Relaxed structures from a DFT study of the gas-phase oxidative addition Ru(tmm)(CO)2 + SiH4 → RuH(SiH3)(tmm)(CO)2; tmm: trimethylenemethane

They can include metastable forms and fragments. Learned potentials proposed many of the starting structures.

A free molecule (6 C, 10 H, 2 O, 1 Ru and 1 Si atoms, singlet), relaxed in ωB97X-D3(BJ):
20
pbc="F F F"
Ru 0.048 0.026 0.237
C -0.245 -1.551 -1.285
H -0.994 -1.322 -2.048
H -0.275 -2.57 -0.889
C 1.022 -0.879 -1.34
C 1.855 -1.123 -0.19
H 2.79 -0.563 -0.098
H 1.872 -2.132 0.233
C 0.96 0.504 -1.72
H 1.876 1.1 -1.665
H 0.253 0.804 -2.498
C -0.498 -1.066 1.709
O -0.789 -1.767 2.562
C 0.952 1.42 1.184
O 1.545 2.236 1.719
H -1.3 0.675 -0.466
Si -1.968 1.34 0.948
H -3.281 0.659 0.813
H -2.102 2.711 0.391
H -1.72 1.5 2.405
